Relaxed structures: In0.75Ga0.25As/Al0.6875Ga0.3125As0.75Sb0.25 on In0.25Al0.75As(001)

Each layer is strained to the substrate's lattice, and an alloy is one quasirandom cell.

A superlattice of the two layers (Al18As42Ga11In19Sb6), relaxed in r2SCAN:
96
Lattice="8.1614 0 0 0 8.1614 0 0 0 35.9539" pbc="T T T"
Ga 4.044 4.098 0.724
In 4.05 8.14 0.72
In 0.036 4.088 0.759
In 0.039 8.158 0.758
As 6.004 4.092 2.187
As 2.16 4.104 2.271
As 6.105 8.154 2.286
As 2.066 8.141 2.367
In 6.051 2.066 3.835
In 2.113 2.065 3.885
In 6.059 6.098 3.858
In 2.112 6.097 3.954
As 8.148 2.055 5.349
As 8.131 6.112 5.408
As 4.098 2.045 5.573
As 4.127 6.122 5.623
Ga 4.104 0.025 6.987
In 8.129 0.028 6.968
Ga 4.106 4.061 6.982
In 8.131 4.058 6.971
As 2.141 0.002 8.422
As 2.135 4.079 8.4
As 6.011 0.101 8.519
As 6.021 3.99 8.497
In 2.094 2.055 10.014
Ga 6.051 2.062 9.999
In 2.11 6.106 10.013
In 6.063 6.112 10.002
As 8.049 2.044 11.406
As -0.001 6.127 11.51
As 4.181 2.13 11.588
As 4.096 6.028 11.689
In 4.117 0.024 13.129
In 8.119 0.034 13.064
Ga 4.121 4.055 13.116
In 8.125 4.055 13.062
As 2.126 4.048 14.525
As 2.018 0.023 14.632
As 6.039 4.073 14.639
As 6.14 0.004 14.742
In 2.05 6.087 16.148
In 2.054 2.068 16.204
In 6.11 2.065 16.307
In 6.111 6.093 16.295
As 0.06 6.1 17.831
As 4.033 2.039 17.885
As 0.049 2.058 17.858
As 4.02 6.12 17.853
Ga 0.089 4.087 19.238
Al 3.973 4.088 19.224
Al 0.118 8.15 19.2
Al 3.965 8.152 19.238
As 2.039 4.086 20.714
Sb 6.118 4.09 20.728
Sb 6.133 8.147 20.71
As 2.03 8.153 20.744
Al 2.028 2.062 22.118
Al 2.039 6.095 22.142
Al 6.14 2.033 22.313
Al 6.132 6.124 22.346
As 0.059 2.059 23.624
As 4.031 2.057 23.566
As 0.063 6.097 23.639
As 4.029 6.097 23.623
Al 3.969 0.024 24.938
Al 0.121 0.002 24.978
Ga 4.062 4.046 25.031
Al 0.02 4.073 25.063
As 2.063 0.024 26.442
Sb 6.108 0.012 26.443
As 2.054 4.06 26.442
As 6.105 4.056 26.451
Al 2.13 6.119 27.771
Ga 2.046 2.048 27.865
Ga 6.022 6.026 27.912
Ga 6.118 2.119 27.982
As 0.052 2.053 29.33
As 4.03 2.055 29.322
Sb 0.04 6.115 29.334
As 4.014 6.106 29.319
Al 3.982 0.004 30.701
Al 3.958 4.077 30.718
Al 0.103 0.11 30.83
Ga 0.122 3.991 30.816
Sb 6.106 4.056 32.227
As 2.088 0.02 32.274
Sb 6.08 0.024 32.276
As 2.073 4.061 32.275
Al 2.082 2.052 33.699
Al 2.057 6.109 33.658
Al 6.117 6.097 33.835
Al 6.089 2.064 33.889
As 0.053 2.041 35.098
As 4.04 6.022 35.145
As 0.053 6.123 35.083
As 4.032 2.136 35.209
